Relaxed structures: GaAs0.1875Sb0.8125/GaP0.5625Sb0.4375 on In0.9375Ga0.0625P(110)

Each layer is strained to the substrate's lattice, and an alloy is one quasirandom cell.

Bulk GaAs0.1875Sb0.8125, strained in its (110) plane (3 As, 16 Ga and 13 Sb atoms), relaxed in r2SCAN+rVV10:
32
Lattice="8.283 0 0 0 11.714 0 0 0 8.6716" pbc="T T T"
As 2.025 4.378 1.125
Sb 6.233 4.378 1.112
Ga 4.034 5.776 1.105
Sb 2.035 10.228 1.114
Sb 6.253 10.22 1.12
Ga 4.147 11.705 1.1
Ga 0 0.103 1.189
Ga 0.081 5.875 1.176
As 0.025 1.484 3.232
Sb 4.132 1.468 3.232
Ga 6.31 2.875 3.242
Ga 1.99 2.953 3.162
As 0.022 7.273 3.233
Sb 4.126 7.273 3.241
Ga 1.978 8.727 3.249
Ga 6.311 8.695 3.239
Ga 0.015 0.131 5.314
Ga 0.012 5.95 5.315
Ga 4.13 0.025 5.403
Sb 2.038 4.355 5.402
Sb 6.248 4.373 5.383
Ga 4.134 5.852 5.411
Sb 2.035 10.234 5.38
Sb 6.249 10.232 5.385
Sb 0.012 1.455 7.605
Sb 4.121 1.474 7.607
Ga 6.231 2.979 7.587
Sb 0.02 7.261 7.595
Sb 4.125 7.283 7.607
Ga 2.047 8.839 7.581
Ga 6.24 8.808 7.599
Ga 2.039 3.048 7.702

Bulk GaP0.5625Sb0.4375, strained in its (110) plane (16 Ga, 9 P and 7 Sb atoms), relaxed in r2SCAN+rVV10:
32
Lattice="8.283 0 0 0 11.714 0 0 0 8.0203" pbc="T T T"
Ga 4.004 0.11 1.046
P 2.094 4.364 1.057
P 6.183 4.352 1.086
Ga 0.005 5.671 1.119
Ga 4.134 5.694 1.142
P 2.106 10.304 1.115
Sb 6.201 10.285 1.066
Ga 0.163 11.697 1.153
P 0.044 1.551 2.938
Ga 6.209 2.799 2.882
Ga 2.099 8.654 2.885
P 4.102 1.558 2.969
Ga 2.08 2.929 2.985
P 0.048 7.225 2.955
P 4.095 7.233 2.951
Ga 6.19 8.495 2.985
Ga 8.281 0.144 4.828
P 2.098 4.361 4.94
Ga 0.174 5.806 4.876
Ga 3.978 5.834 4.855
Sb 6.182 10.3 4.913
Ga 4.129 0.26 4.992
Sb 6.196 4.38 4.977
Sb 2.09 10.305 4.967
Ga 2.18 3.078 7.022
Ga 6.219 8.776 6.996
Sb 0.025 1.536 7.051
P 4.084 1.562 7.072
Sb 0.062 7.274 7.053
Sb 4.088 7.276 7.052
Ga 6.066 2.946 7.189
Ga 2.073 8.951 7.208

A superlattice of the two layers (6 As, 64 Ga, 18 P and 40 Sb atoms), relaxed in r2SCAN:
128
Lattice="8.283 0 0 0 11.714 0 0 0 33.3839" pbc="T T T"
Ga 4.131 0.164 0.917
As 2.057 4.341 1.113
Sb 6.214 10.309 1.145
Ga 0.005 0.149 1.236
Sb 6.223 4.355 1.173
Ga 0.103 5.84 1.21
Ga 4.035 5.766 1.183
Sb 2.067 10.315 1.173
Sb 4.14 1.481 3.195
Ga 2 2.963 3.179
As 0.018 7.319 3.226
As 0.023 1.511 3.288
Ga 6.305 2.9 3.324
Sb 4.131 7.304 3.283
Ga 1.994 8.771 3.291
Ga 6.295 8.76 3.259
Ga 0.011 6.008 5.324
Ga 4.128 0.038 5.385
Ga 0.02 0.157 5.358
Sb 2.032 4.397 5.405
Sb 6.251 4.418 5.446
Sb 2.032 10.252 5.441
Sb 6.255 10.258 5.42
Ga 4.131 5.888 5.454
Sb 0.017 1.491 7.64
Sb 4.119 1.507 7.599
Ga 6.232 3.013 7.647
Sb 0.022 7.289 7.625
Sb 4.122 7.314 7.649
Ga 6.239 8.832 7.623
Ga 2.041 3.09 7.71
Ga 2.046 8.872 7.655
Ga 4.145 0.038 9.786
As 2.03 4.406 9.817
Ga 4.034 5.807 9.81
Sb 6.249 10.261 9.795
Ga 8.282 0.139 9.891
Sb 6.23 4.402 9.855
Ga 0.083 5.899 9.875
Sb 2.037 10.266 9.86
As 0.024 1.522 11.927
Sb 4.13 1.497 11.943
Ga 1.991 2.984 11.855
As 0.023 7.307 11.925
Sb 4.128 7.302 11.944
Ga 6.31 8.728 11.898
Ga 6.307 2.914 12.004
Ga 1.982 8.763 12.005
Ga 0.018 0.187 14.007
Ga 0.019 6 14.014
Sb 6.256 10.275 14.02
Ga 4.126 0.054 14.125
Sb 2.03 4.377 14.096
Ga 4.127 5.87 14.103
Sb 6.257 4.396 14.17
Sb 2.025 10.257 14.162
Ga 6.222 8.824 16.192
Sb 0.018 1.478 16.309
Sb 0.025 7.29 16.304
Sb 4.119 7.294 16.297
Sb 4.119 1.48 16.358
Ga 6.221 3.044 16.438
Ga 2.058 3.081 16.409
Ga 2.062 8.918 16.431
P 2.072 4.384 18.406
P 6.209 4.371 18.39
Ga 0.001 5.69 18.429
Ga 4.139 5.695 18.416
P 2.075 10.222 18.412
Sb 6.209 10.218 18.373
Ga 0.15 11.651 18.453
Ga 3.994 11.665 18.53
P 0.046 1.522 20.228
Ga 6.209 2.77 20.165
Ga 2.08 8.606 20.19
P 4.099 1.524 20.326
Ga 2.077 2.907 20.309
P 0.046 7.194 20.288
P 4.09 7.201 20.255
Ga 6.198 8.441 20.292
Ga 8.279 0.115 22.128
Ga 0.172 5.758 22.193
Ga 3.978 5.795 22.155
Sb 6.176 10.273 22.216
Ga 4.132 0.246 22.346
P 2.1 4.324 22.268
Sb 6.193 4.34 22.27
Sb 2.095 10.285 22.254
Ga 2.179 3.042 24.347
Ga 6.219 8.747 24.312
Sb 0.023 1.502 24.36
P 4.085 1.535 24.407
Sb 0.06 7.243 24.36
Sb 4.088 7.243 24.355
Ga 6.066 2.915 24.486
Ga 2.072 8.92 24.486
Ga 4.004 0.071 26.378
P 2.091 4.335 26.395
P 6.187 4.324 26.395
Sb 6.203 10.249 26.419
P 2.103 10.268 26.416
Ga 0.005 5.647 26.454
Ga 4.136 5.663 26.472
Ga 0.164 11.667 26.489
Ga 6.211 2.764 28.183
Ga 2.1 8.62 28.183
P 0.043 1.512 28.288
P 4.105 1.527 28.283
Ga 2.081 2.897 28.319
P 0.05 7.195 28.298
P 4.095 7.206 28.283
Ga 6.192 8.464 28.352
Ga 8.281 0.085 30.179
Ga 0.166 5.763 30.216
Ga 3.987 5.814 30.193
Sb 2.101 10.279 30.239
Ga 4.133 0.226 30.291
P 2.103 4.343 30.268
Sb 6.192 4.361 30.252
Sb 6.177 10.253 30.313
P 4.091 1.554 32.326
Ga 2.171 3.045 32.328
Sb 0.02 1.519 32.383
Ga 6.069 2.876 32.398
Sb 0.054 7.248 32.387
Sb 4.094 7.254 32.403
Ga 6.228 8.76 32.443
Ga 2.062 8.862 32.414
